Relaxed surfaces of MnCoSi4 (I41/acd)

Miller indices refer to the conventional cell with roughly a = 7.8 Å, c = 19.6 Å. A slab's termination, or an adsorbate's site, needn't be the most stable one. Unless it was free, the lattice is the bulk crystal's, which may come from another functional.

A (102) slab (32 Co, 32 Mn and 128 Si atoms), relaxed in r2SCAN:
192
Lattice="7.784 0 0 0 25.0179 0 0 0 25.544" pbc="T T F"
Si 0.204 3.077 7.333
Si 0.203 9.403 7.336
Si 3.688 15.585 7.333
Si 3.689 21.912 7.336
Si 1.508 6.141 7.366
Si 2.396 12.385 7.388
Si 2.384 18.65 7.366
Si 1.496 24.894 7.388
Si 5.426 5.832 7.531
Si 6.245 12.085 7.543
Si 6.25 18.341 7.531
Si 5.431 24.594 7.543
Si 3.708 2.595 7.73
Si 0.184 15.104 7.73
Si 3.697 8.876 7.815
Si 0.195 21.385 7.815
Mn 7.306 0.995 7.855
Mn 7.317 7.277 7.853
Mn 4.37 13.504 7.855
Mn 4.359 19.786 7.853
Co 5.865 3.548 8.098
Co 5.87 9.796 8.121
Co 5.811 16.057 8.098
Co 5.806 22.305 8.121
Co 1.95 4.105 8.431
Co 1.942 16.614 8.431
Co 1.94 10.377 8.454
Co 1.952 22.885 8.454
Mn 3.412 0.401 8.559
Si 7.566 5.048 8.639
Mn 3.417 6.667 8.556
Si 4.114 11.216 8.583
Mn 0.48 12.909 8.559
Si 4.11 17.557 8.639
Mn 0.475 19.176 8.556
Si 7.562 23.725 8.583
Si 1.595 1.813 8.815
Si 1.594 8.06 8.805
Si 2.297 14.322 8.815
Si 2.298 20.569 8.805
Si 5.418 1.53 9.083
Si 5.436 7.763 9.074
Si 6.258 14.039 9.083
Si 6.24 20.272 9.074
Si 4.085 4.542 9.219
Si 7.591 17.051 9.219
Si 7.601 10.802 9.292
Si 4.075 23.311 9.292
Si 7.589 0.668 10.162
Si 7.586 6.975 10.189
Si 4.087 13.177 10.162
Si 4.09 19.484 10.189
Si 6.227 3.672 10.338
Si 5.449 16.181 10.338
Si 5.453 9.94 10.366
Si 6.223 22.449 10.366
Si 2.341 3.451 10.596
Si 1.567 9.726 10.639
Si 1.551 15.96 10.596
Si 2.325 22.235 10.639
Si 4.063 0.229 10.779
Si 4.065 6.483 10.787
Si 7.613 12.738 10.779
Si 7.611 18.991 10.787
Mn 0.462 4.839 10.874
Mn 3.43 11.074 10.878
Mn 3.43 17.348 10.874
Mn 0.462 23.583 10.878
Co 1.933 1.155 11.037
Co 1.929 7.406 11.043
Co 1.959 13.664 11.037
Co 1.963 19.915 11.043
Co 5.831 1.662 11.449
Co 5.845 14.171 11.449
Co 5.833 7.915 11.456
Co 5.843 20.424 11.456
Mn 4.354 4.252 11.611
Mn 7.322 10.511 11.638
Mn 7.322 16.761 11.611
Mn 4.354 23.02 11.638
Si 0.181 2.602 11.693
Si 3.702 8.828 11.694
Si 3.711 15.111 11.693
Si 0.19 21.337 11.694
Si 6.212 5.612 11.863
Si 5.445 11.89 11.881
Si 5.464 18.121 11.863
Si 6.231 24.399 11.881
Si 2.317 5.385 12.151
Si 1.564 11.661 12.182
Si 1.575 17.894 12.151
Si 2.328 24.17 12.182
Si 3.708 2.139 12.305
Si 0.178 8.363 12.306
Si 0.184 14.648 12.305
Si 3.714 20.872 12.306
Si 0.178 4.546 13.238
Si 3.708 10.769 13.239
Si 3.714 17.055 13.238
Si 0.184 23.278 13.239
Si 1.564 1.247 13.362
Si 2.317 7.523 13.393
Si 2.328 13.756 13.362
Si 1.575 20.032 13.393
Si 5.445 1.018 13.663
Si 6.212 7.297 13.681
Si 6.231 13.527 13.663
Si 5.464 19.806 13.681
Si 3.702 4.08 13.85
Si 0.19 16.589 13.85
Mn 7.322 2.398 13.906
Mn 4.354 8.657 13.933
Si 0.181 10.307 13.851
Mn 4.354 14.907 13.906
Mn 7.322 21.165 13.933
Si 3.711 22.815 13.851
Co 5.833 4.994 14.088
Co 5.831 11.246 14.095
Co 5.843 17.503 14.088
Co 5.845 23.755 14.095
Co 1.929 5.503 14.501
Co 1.933 11.754 14.507
Co 1.963 18.011 14.501
Co 1.959 24.262 14.507
Mn 3.43 1.834 14.666
Mn 0.462 8.069 14.67
Mn 0.462 14.343 14.666
Mn 3.43 20.578 14.67
Si 7.613 0.17 14.765
Si 4.065 6.426 14.757
Si 4.063 12.679 14.765
Si 7.611 18.935 14.757
Si 1.567 3.183 14.905
Si 2.341 9.458 14.948
Si 2.325 15.691 14.905
Si 1.551 21.967 14.948
Si 5.453 2.968 15.178
Si 6.227 9.236 15.206
Si 6.223 15.477 15.178
Si 5.449 21.745 15.206
Si 7.586 5.933 15.355
Si 7.589 12.24 15.382
Si 4.09 18.442 15.355
Si 4.087 24.749 15.382
Si 7.601 2.107 16.252
Si 4.085 8.366 16.325
Si 4.075 14.616 16.252
Si 7.591 20.875 16.325
Si 5.436 5.146 16.47
Si 5.418 11.379 16.461
Si 6.24 17.655 16.47
Si 6.258 23.888 16.461
Si 1.594 4.848 16.739
Si 1.595 11.096 16.729
Si 2.298 17.357 16.739
Si 2.297 23.605 16.729
Si 7.566 7.861 16.905
Si 4.11 20.37 16.905
Mn 0.48 -0.001 16.985
Si 4.114 1.693 16.961
Mn 3.417 6.241 16.988
Mn 3.412 12.508 16.985
Si 7.562 14.201 16.961
Mn 0.475 18.75 16.988
Co 1.94 2.532 17.09
Co 1.95 8.803 17.113
Co 1.952 15.041 17.09
Co 1.942 21.312 17.113
Co 5.87 3.112 17.423
Co 5.865 9.36 17.446
Co 5.806 15.621 17.423
Co 5.811 21.869 17.446
Si 3.697 4.032 17.729
Mn 7.317 5.631 17.691
Mn 7.306 11.913 17.689
Si 0.195 16.541 17.729
Mn 4.359 18.14 17.691
Mn 4.37 24.422 17.689
Si 3.708 10.314 17.814
Si 0.184 22.823 17.814
Si 6.245 0.824 18.001
Si 5.426 7.077 18.013
Si 5.431 13.333 18.001
Si 6.25 19.586 18.013
Si 2.396 0.524 18.156
Si 0.203 3.506 18.208
Si 1.508 6.768 18.178
Si 0.204 9.832 18.211
Si 1.496 13.033 18.156
Si 3.689 16.015 18.208
Si 2.384 19.277 18.178
Si 3.688 22.341 18.211

A (103) slab (24 Co, 24 Mn and 96 Si atoms), relaxed in r2SCAN:
144
Lattice="7.784 0 0 -3.892 15.2385 0 0 0 30.142" pbc="T T F"
Si 6.333 2.439 7.245
Si 2.421 2.454 7.306
Si -0.21 5.562 7.824
Mn 0.495 3.441 7.936
Co 5.85 0.415 8.035
Si 4.062 5.021 8.094
Si 0.245 1.072 8.238
Mn 4.359 2.65 8.452
Si -1.512 8.554 8.462
Si 2.35 8.221 8.557
Co 1.922 5.866 8.677
Si 3.729 0.449 8.791
Si 6.16 4.039 9.029
Co 5.824 6.343 9.1
Si -0.191 11.742 9.065
Mn 0.46 9.566 9.167
Si 2.368 3.733 9.316
Si 4.083 11.137 9.432
Si 0.213 7.229 9.497
Si -2.321 14.654 9.614
Mn 4.363 8.831 9.733
Si 1.548 14.291 9.799
Co 1.928 11.997 9.914
Si 3.693 6.624 9.971
Si 0.179 2.643 10.13
Si -1.597 10.148 10.248
Co -1.934 12.493 10.344
Mn 7.309 0.415 10.368
Si 2.343 9.805 10.456
Si 3.72 2.064 10.622
Si 3.71 13.282 10.665
Si 1.543 5.56 10.902
Mn -0.489 14.974 11.027
Co 5.842 2.941 11.064
Si 5.434 5.281 11.101
Si 0.179 12.75 11.266
Si 0.192 8.816 11.395
Si 1.538 1.017 11.518
Co 1.943 3.354 11.577
Mn -0.472 6.584 11.65
Si 5.455 0.707 11.744
Si 3.713 8.211 11.886
Si -0.191 4.232 12.01
Si 2.332 11.684 12.147
Mn 3.422 5.86 12.255
Co -1.935 9.068 12.319
Si -1.564 11.42 12.377
Si 4.073 3.644 12.498
Si 3.703 14.887 12.612
Si 1.566 7.149 12.772
Co 1.946 9.483 12.825
Mn 4.358 12.689 12.883
Si 5.457 6.867 13.007
Si 0.181 14.332 13.141
Si 4.078 10.331 13.234
Si 6.224 2.556 13.354
Mn 0.464 11.98 13.51
Si 2.338 2.273 13.6
Co -1.952 15.191 13.567
Si -0.184 9.748 13.744
Si -0.189 5.824 13.904
Si 2.337 13.285 14.031
Co 5.837 0.372 14.071
Mn 0.468 3.585 14.134
Si -1.56 13.001 14.279
Si 4.08 5.224 14.405
Si 0.18 1.237 14.502
Si 5.459 8.715 14.649
Mn 4.362 2.868 14.742
Co 1.946 6.078 14.816
Si 1.563 8.436 14.884
Si 3.711 0.664 15.009
Si 4.073 11.921 15.133
Si 6.221 4.148 15.258
Co 5.838 6.506 15.326
Mn 3.422 9.716 15.4
Si 2.325 3.87 15.493
Si -0.18 11.348 15.64
Si 3.704 7.36 15.737
Si -2.332 14.822 15.863
Mn -0.468 8.999 16.008
Co 1.947 12.212 16.071
Si 1.555 14.537 16.111
Si 0.189 6.76 16.238
Si 0.184 2.837 16.398
Si -2.338 10.312 16.542
Mn 7.32 0.604 16.632
Co -1.94 12.632 16.575
Si 1.56 10.028 16.788
Si 3.706 2.253 16.908
Si 3.711 13.491 17.001
Si 2.327 5.718 17.135
Co 5.838 3.102 17.317
Mn -0.466 15.133 17.259
Si 6.218 5.436 17.37
Si 0.189 12.935 17.53
Si 3.711 8.94 17.644
Si 1.564 1.164 17.765
Co 1.935 3.516 17.823
Mn 4.362 6.725 17.887
Si 5.452 0.901 17.995
Si 0.191 8.353 18.132
Si 4.071 4.373 18.256
Si 2.329 11.877 18.398
Mn 0.472 6.001 18.492
Co -1.943 9.23 18.565
Si -1.538 11.567 18.624
Si -0.192 3.768 18.747
Si 3.713 15.073 18.876
Si 2.35 7.304 19.041
Co 1.942 9.643 19.078
Mn 4.381 12.849 19.115
Si -1.543 7.024 19.24
Si 4.064 10.52 19.52
Si 0.182 14.541 19.477
Si 5.441 2.779 19.686
Co 1.934 0.092 19.798
Mn 0.475 12.169 19.774
Si 1.597 2.436 19.894
Si -0.179 9.941 20.012
Co 5.856 0.587 20.228
Si 4.091 5.96 20.171
Si 2.344 13.532 20.343
Mn 3.421 3.754 20.409
Si -1.571 13.169 20.528
Si -0.213 5.356 20.645
Si 3.701 1.447 20.71
Si 5.416 8.851 20.826
Mn -0.46 3.018 20.975
Co 1.96 6.241 21.042
Si 0.191 0.842 21.077
Si 1.624 8.545 21.113
Si 4.055 12.135 21.351
Co 5.862 6.718 21.465
Si 5.434 4.363 21.585
Si 1.512 4.031 21.68
Mn 3.425 9.934 21.69
Si -0.245 11.512 21.904
Si 3.722 7.563 22.048
Co 1.934 12.169 22.107
Mn -0.495 9.143 22.206
Si 0.21 7.022 22.318
Si -2.421 10.13 22.836
Si 1.451 10.145 22.897

A (101) slab (16 Co, 16 Mn and 64 Si atoms), relaxed in r2SCAN with the first 44 atoms held:
96
Lattice="7.784 0 0 -3.892 10.5371 0 0 0 29.2856" pbc="T T F"
Si 0.182 3.552 11.49
Si 1.563 8.747 11.677
Mn 3.422 7.37 11.831
Si -2.329 8.612 12.015
Si 3.71 3.27 12.201
Co 5.838 4.241 12.176
Co 1.946 4.858 12.421
Si -0.182 5.83 12.396
Si 1.563 0.487 12.582
Mn -0.47 1.73 12.766
Si 5.455 0.353 12.92
Si 4.074 5.547 13.107
Si -0.188 8.133 13.302
Si 1.555 2.79 13.491
Mn 3.422 1.383 13.639
Si 5.447 2.651 13.84
Si 4.08 7.844 14.029
Co 1.946 8.791 13.984
Co -1.946 9.408 14.23
Si 3.704 10.355 14.185
Si -1.555 5.011 14.374
Mn 0.47 6.279 14.575
Si 2.337 4.872 14.723
Si 0.188 10.066 14.912
Si -0.182 2.115 15.107
Si -1.563 7.309 15.294
Mn 4.362 5.932 15.448
Si 2.329 7.175 15.632
Si 4.074 1.832 15.818
Co 1.946 2.804 15.793
Co 5.838 3.421 16.038
Si 0.182 4.392 16.013
Si 2.329 9.587 16.199
Mn 0.47 0.292 16.383
Si -1.563 9.452 16.537
Si 3.71 4.11 16.724
Si 0.188 6.696 16.919
Si 6.229 1.352 17.107
Mn 0.47 10.482 17.256
Si 2.337 1.213 17.457
Si 3.704 6.407 17.646
Co -1.946 7.353 17.601
Co 1.946 7.971 17.846
Si 4.08 8.917 17.802
Si -1.554 7.95 7.231
Mn 0.443 9.143 7.401
Si 2.304 7.664 7.54
Si -0.225 5.019 8.077
Si -1.574 10.191 8.058
Mn 4.284 8.784 8.218
Si 2.351 10.104 8.368
Si 4.062 4.668 8.609
Co 1.896 5.67 8.682
Co -1.962 6.311 8.838
Si 0.195 7.283 8.767
Si 6.268 1.962 8.973
Si 2.393 1.816 9.146
Mn 0.47 3.189 9.176
Si 3.696 6.972 9.476
Si 0.199 9.586 9.673
Si 6.178 4.226 9.864
Mn 4.363 2.818 10.033
Si 2.355 4.05 10.219
Si 3.684 9.283 10.387
Co -1.961 10.205 10.387
Si 0.218 1.251 10.549
Co 5.827 0.319 10.64
Si 1.549 6.455 10.782
Mn -0.464 7.719 10.964
Si 5.44 6.313 11.098
Si 3.68 0.969 11.268
Si 1.512 3.574 18.025
Mn -0.457 4.86 18.165
Si 5.519 3.436 18.346
Si -0.185 8.626 18.524
Si 0.202 0.698 18.74
Si 1.548 5.857 18.918
Mn 3.417 4.477 19.128
Si 5.489 5.735 19.244
Co 5.851 1.364 19.386
Si 3.685 0.356 19.457
Co 1.992 1.953 19.554
Si -0.153 2.938 19.763
Si -2.331 8.221 19.819
Mn 3.435 9.444 20.004
Si 4.119 2.605 20.116
Si 1.608 8.037 20.165
Si -0.149 5.194 20.559
Mn -0.451 9.012 20.844
Si -2.329 10.494 20.766
Si 1.518 10.264 21.012
Co 2.023 6.017 21.098
Si 4.146 5.224 21.233
Co -1.891 6.596 21.286
Si 3.719 7.609 21.364
Si 0.253 7.13 21.961

A (114) slab (24 Co, 24 Mn and 96 Si atoms), relaxed in r2SCAN:
144
Lattice="11.0082 0 0 5.5041 14.7331 0 0 0 24.3086" pbc="T T F"
Mn 6.889 2.262 7.206
Si 5.61 0.227 7.316
Si 8.024 0.226 7.316
Si 8.191 11.281 7.416
Si 11.069 11.327 7.41
Si 5.097 3.655 7.48
Si 8.652 3.705 7.503
Co 6.875 5.177 7.493
Co 12.384 5.288 7.521
Si 5.903 7.347 7.458
Si 13.352 7.44 7.489
Mn 7.473 9.124 7.587
Mn 11.755 9.145 7.583
Si 13.389 10.875 7.635
Si 2.669 3.37 7.748
Si 11.096 3.37 7.734
Si 5.877 10.88 7.66
Si 8.702 14.586 7.674
Si 16.135 14.554 7.734
Si 8.385 6.902 7.804
Si 10.827 6.951 7.816
Mn 1.378 1.33 7.944
Co 6.921 13.114 7.883
Co 12.362 13.066 7.944
Mn 4.119 7.56 8.968
Si 5.637 1.889 9.146
Si 8.128 1.868 9.135
Si 2.892 5.511 9.136
Si 5.347 5.523 9.123
Co 9.625 10.57 9.118
Co 4.122 10.561 9.162
Si 5.112 12.682 9.235
Si 5.883 9.018 9.282
Si 13.355 9.056 9.298
Si 8.679 12.758 9.303
Mn 14.491 14.456 9.395
Si 3.118 1.521 9.462
Si 10.637 1.528 9.464
Si 7.857 5.122 9.518
Si 11.398 5.146 9.524
Mn 10.294 14.484 9.473
Si 8.383 8.637 9.646
Si 10.866 8.636 9.626
Co 4.13 3.628 9.717
Co 9.636 3.643 9.701
Si 11.143 12.313 9.683
Si 13.632 12.323 9.664
Mn 9.624 6.602 9.899
Mn 6.888 12.92 10.772
Si 8.119 10.855 10.916
Co 1.373 1.148 10.971
Co 6.879 1.152 10.999
Si 2.89 7.175 10.977
Si 5.364 7.2 10.993
Si 5.654 10.874 10.956
Si 11.418 3.296 11.134
Si 16.116 14.365 11.12
Si 7.854 3.301 11.16
Si 8.666 14.403 11.17
Mn 2.035 5.046 11.278
Mn 6.212 5.042 11.259
Si 7.847 6.788 11.342
Si 14.169 10.445 11.304
Si 10.617 10.46 11.3
Si 11.418 6.804 11.365
Si 2.891 2.908 11.524
Si 5.353 2.874 11.511
Co 6.878 8.954 11.468
Co 12.387 8.952 11.468
Si 11.154 13.969 11.532
Si 13.631 13.977 11.521
Mn 12.387 11.926 11.678
Mn 9.629 3.485 12.631
Si 8.386 1.435 12.788
Si 10.863 1.442 12.776
Co 4.13 6.457 12.841
Co 9.63 6.459 12.84
Si 5.656 12.537 12.798
Si 8.117 12.504 12.784
Si 10.598 8.607 12.944
Si 7.847 4.967 13.005
Si 11.4 4.951 13.008
Si 14.169 8.623 12.966
Mn 4.796 10.369 13.049
Mn 8.974 10.365 13.03
Si 2.343 1.008 13.139
Si 14.162 12.111 13.148
Si 5.9 1.046 13.189
Si 10.599 12.116 13.174
Si 5.644 8.212 13.316
Si 8.119 8.236 13.331
Co 9.635 14.263 13.337
Co 15.138 14.259 13.309
Si 5.354 4.538 13.353
Si 2.889 4.557 13.392
Mn 4.121 2.491 13.537
Mn 12.392 8.809 14.409
Si 8.384 3.089 14.645
Si 10.873 3.098 14.626
Co 6.879 11.784 14.591
Co 12.38 11.769 14.608
Si 2.625 6.774 14.663
Si 11.151 6.775 14.683
Mn 0.714 0.927 14.836
Si 10.618 10.265 14.785
Si 14.16 10.29 14.791
Si 7.89 13.89 14.847
Si 11.379 13.883 14.845
Mn 7.526 0.955 14.913
Si 2.329 2.654 15.005
Si 5.125 6.393 15.027
Si 8.661 6.356 15.011
Si 5.896 2.729 15.074
Co 6.886 4.85 15.147
Co 12.392 4.842 15.191
Si 5.661 9.889 15.185
Si 8.116 9.901 15.173
Si 5.372 13.522 15.163
Si 13.888 13.544 15.174
Mn 6.889 7.851 15.341
Co 4.087 2.298 16.425
Co 9.654 2.345 16.365
Mn 9.63 14.082 16.365
Si 11.189 8.46 16.493
Si 13.631 8.509 16.505
Si 2.307 0.825 16.635
Si 5.881 0.858 16.575
Si 5.131 4.532 16.649
Si 8.339 12.041 16.56
Si 10.92 12.042 16.575
Si 8.627 4.536 16.674
Mn 3.535 6.288 16.722
Mn 10.261 6.266 16.726
Si 8.664 7.971 16.82
Co 9.632 10.124 16.787
Co 4.133 10.235 16.816
Si 13.365 11.706 16.806
Si 5.911 11.757 16.829
Si 2.817 4.13 16.893
Si 10.947 4.085 16.898
Si 5.105 8.064 16.85
Si 8.488 0.453 16.993
Si 10.902 0.451 16.993
Mn 15.128 13.15 17.103
